Relaxed crystal structures

Sr3(BO3)2 (Pnnm), relaxed in r2SCAN:
{"group": "Pnnm", "cell": {"a": 5.01, "b": 6.571, "c": 9.709}, "sites": [["Sr", "2a", 0, 0, 0], ["Sr", "4f", 0, 0.5, 0.188], ["B", "4g", 0.5314, 0.2622, 0], ["O", "4g", 0.2651, 0.3144, 0], ["O", "8h", 0.6669, 0.2261, 0.123]]}
